Relaxed structures from a DFT study of the aqueous equilibrium [GaF5(H2O)]²⁻ + F⁻ ⇌ [GaF6]³⁻ + H2O

They can include metastable forms and fragments. Learned potentials proposed many of the starting structures.

A dissolved species (6 F and 1 Ga atoms, charge -3, singlet), relaxed in B3LYP-D4 in a continuum of water:
7
pbc="F F F"
Ga 0 0 0
F 0.593 -1.65 -0.841
F -0.593 1.651 0.841
F -1.849 -0.474 -0.377
F 1.849 0.474 0.377
F 0.115 0.912 -1.711
F -0.115 -0.912 1.711

A dissolved species with 12 outer waters (6 F, 1 Ga, 24 H and 12 O atoms, charge -3, singlet), relaxed in B3LYP-D4 in a continuum of water:
43
pbc="F F F"
Ga -0.076 -0.39 0.33
F 0.076 -2.227 -0.173
F -0.237 1.47 0.833
F -1.976 -0.642 0.626
F 1.822 -0.148 0.043
F -0.417 0.084 -1.514
F 0.239 -0.813 2.192
O 3.569 -1.93 1.044
H 2.981 -1.268 0.613
H 2.99 -2.724 1.113
O 1.567 3.398 0.262
H 0.938 2.695 0.545
H 2.166 2.92 -0.353
O -2.229 2.968 -0.172
H -2.845 2.292 -0.534
H -1.519 2.424 0.242
O -3.764 0.742 -0.849
H -3.529 0.338 -1.709
H -3.171 0.258 -0.229
O 1.615 -3.943 1.128
H 1.044 -3.348 0.58
H 1.219 -3.844 2.021
O -2.514 -0.928 -2.849
H -1.706 -0.563 -2.419
H -2.774 -1.656 -2.246
O 2.891 1.709 -1.56
H 2.165 1.846 -2.212
H 2.552 0.975 -0.997
O 0.558 2.015 -3.088
H 0.164 1.303 -2.533
H 0.231 2.848 -2.675
O 2.673 -0.575 3.382
H 1.762 -0.565 3.016
H 3.163 -1.065 2.688
O -3.061 -2.721 -0.695
H -4.002 -2.683 -0.468
H -2.642 -2.019 -0.143
O -0.288 4.274 -1.662
H 0.415 4.112 -0.991
H -1.085 3.873 -1.24
O 0.177 -3.171 3.428
H 0.7 -3.039 4.233
H 0.156 -2.283 2.994

A dissolved species (5 F, 1 Ga, 2 H and 1 O atoms, charge -2, singlet), relaxed in B3LYP-D4 in a continuum of water:
9
pbc="F F F"
Ga 0.323 0.531 -0.295
F 1.396 2.017 -0.775
F 0.67 -0.465 -1.883
F -1.28 1.207 -1.076
F -0.23 1.239 1.394
F 1.728 -0.423 0.586
O -0.92 -1.233 0.313
H -1.395 -0.964 1.117
H -0.292 -1.91 0.617

A dissolved species with 12 outer waters (5 F, 1 Ga, 24 H and 12 O atoms, charge -2, singlet), relaxed in B3LYP-D4 in a continuum of water:
42
pbc="F F F"
Ga 1.621 -0.663 -0.547
F 2.129 1.134 -0.145
F 1.005 -2.438 -0.845
F 3.127 -0.931 -1.572
F 1.689 -1.056 1.271
F 0.151 0.003 -1.483
O 0.088 -3.155 -3.32
H 0.508 -2.94 -2.461
H -0.726 -2.616 -3.298
O 3.092 0.759 -3.767
H 3.155 0.106 -3.04
H 2.696 1.543 -3.328
O -4.815 -0.594 2.318
H -3.879 -0.526 2.005
H -5.347 -0.557 1.51
O -1.98 -1.332 -2.513
H -2.664 -0.74 -2.858
H -1.252 -0.749 -2.204
O 1.923 2.829 -2.228
H 1.996 2.267 -1.423
H 2.524 3.573 -2.069
O 0.033 0.215 3.075
H 0.71 -0.261 2.554
H -0.808 -0.042 2.626
O -2.189 -0.424 1.538
H -1.944 -1.224 1.01
H -2.032 0.339 0.929
O -1.512 1.703 -0.109
H -0.943 1.163 -0.695
H -0.865 2.123 0.502
O -1.589 -2.622 -0.026
H -0.629 -2.624 -0.236
H -1.984 -2.283 -0.856
O 1.717 4.677 2.814
H 2.466 4.348 3.333
H 1.328 3.869 2.397
O 0.505 -3.302 2.379
H 0.93 -2.542 1.932
H -0.382 -3.338 1.99
O 0.578 2.487 1.608
H 0.362 1.763 2.246
H 1.207 2.057 0.986

A dissolved species with 12 outer waters (5 F, 1 Ga, 26 H and 13 O atoms, charge -2, singlet), relaxed in B3LYP-D4 in a continuum of water:
45
pbc="F F F"
Ga 0.808 -0.183 0.332
F 2.319 0.868 -0.114
F 0.961 -1.17 -1.315
F -0.389 1.038 -0.562
F 0.58 0.746 2.011
F 1.92 -1.5 1.203
O -0.796 -1.323 0.879
H -1.379 -0.858 1.535
H -1.385 -1.694 0.158
O 3.859 -0.578 2.799
H 4.112 -1.321 3.367
H 3.143 -0.935 2.224
O -1.955 0.167 2.807
H -2.569 0.841 2.427
H -1.064 0.569 2.734
O -1.484 3.272 0.396
H -1.086 2.464 -0.007
H -0.859 3.483 1.123
O 1.689 0.071 -3.531
H 1.472 -0.385 -2.681
H 2.423 -0.434 -3.91
O -0.722 -0.117 -4.794
H -0.802 -1.006 -5.172
H 0.194 -0.083 -4.416
O 2.431 3.529 0.184
H 2.407 2.555 0.039
H 1.841 3.651 0.954
O 0.175 -3.702 -1.582
H 0.52 -2.78 -1.598
H 0.45 -4.002 -0.687
O -2.252 -2.375 -1.084
H -1.505 -2.945 -1.379
H -2.23 -1.576 -1.67
O -2.119 0.027 -2.384
H -1.471 0.419 -1.756
H -1.647 -0.021 -3.247
O -3.583 2.059 1.628
H -3.984 2.678 2.256
H -2.861 2.575 1.18
O 0.553 3.371 2.304
H 0.597 2.383 2.29
H 0.568 3.629 3.238
O 1.188 -4.077 1.025
H 1.445 -3.128 1.119
H 0.486 -4.206 1.68

A dissolved species with 12 outer waters (1 F, 24 H and 12 O atoms, charge -1, singlet), relaxed in B3LYP-D4 in a continuum of water:
37
pbc="F F F"
F -0.327 0.264 -1.203
O -2.076 2.241 -1.549
H -1.431 1.491 -1.503
H -2.73 2.021 -0.848
O -1.57 -0.328 1.038
H -1.113 -0.155 0.172
H -0.99 0.12 1.696
O 3.716 1.837 -0.718
H 4.289 1.961 0.054
H 2.789 1.915 -0.368
O 1.128 -3.56 0.096
H 1.218 -2.864 -0.612
H 1.858 -3.386 0.71
O 0.216 1.129 2.605
H 0.893 0.595 3.046
H 0.646 1.46 1.775
O -0.408 4.147 -0.52
H -0.834 4.559 0.246
H -1.088 3.525 -0.891
O -1.304 -3.062 1.327
H -1.413 -2.083 1.252
H -0.43 -3.248 0.907
O 3.89 -0.661 -1.828
H 3.868 0.23 -1.395
H 4.429 -1.21 -1.239
O 1.153 1.951 0.158
H 0.695 2.806 -0.022
H 0.638 1.291 -0.382
O -3.276 -4.251 -0.153
H -2.562 -3.835 0.394
H -3.606 -4.983 0.39
O 1.297 -1.694 -1.853
H 2.204 -1.309 -1.85
H 0.688 -0.944 -1.626
O -3.705 1.338 0.567
H -2.976 0.721 0.832
H -3.775 1.971 1.297

A dissolved species with 12 outer waters (6 F, 1 Ga, 24 H and 12 O atoms, charge -3, singlet), relaxed in B3LYP-D4 in a continuum of water:
43
pbc="F F F"
Ga 0.098 -0.024 0.604
F 0.725 1.765 1.006
F 1.935 -0.591 0.377
F -0.516 -1.822 0.231
F -1.743 0.55 0.759
F 0.053 0.426 -1.274
F 0.131 -0.432 2.469
O -0.454 4.026 0.175
H -1.398 3.782 0.31
H 0.028 3.236 0.514
O 0.56 -1.284 -3.271
H 0.364 -0.576 -2.615
H 1.248 -1.808 -2.801
O -0.511 2.797 -2.359
H -0.27 1.909 -2.005
H -0.458 3.369 -1.56
O -1.723 -2.43 -2.074
H -1.012 -2.121 -2.678
H -1.313 -2.288 -1.189
O 1.085 -3.976 0.475
H 1.767 -3.623 1.089
H 0.445 -3.232 0.406
O 2.983 -2.507 1.958
H 2.667 -1.772 1.385
H 2.651 -2.249 2.847
O 1.755 -1.453 4.247
H 2.288 -0.726 4.603
H 1.134 -1.023 3.605
O -3.327 -0.252 -1.291
H -2.837 -1 -1.701
H -2.768 -0.002 -0.521
O -3.007 2.91 0.431
H -3.219 2.819 -0.525
H -2.56 2.057 0.638
O -3.265 2.32 -2.334
H -3.298 1.364 -2.091
H -2.302 2.509 -2.438
O 2.441 -2.436 -1.55
H 2.328 -1.684 -0.926
H 2.026 -3.171 -1.052
O 2.577 1.915 2.923
H 1.892 1.871 2.214
H 2.801 2.854 2.989
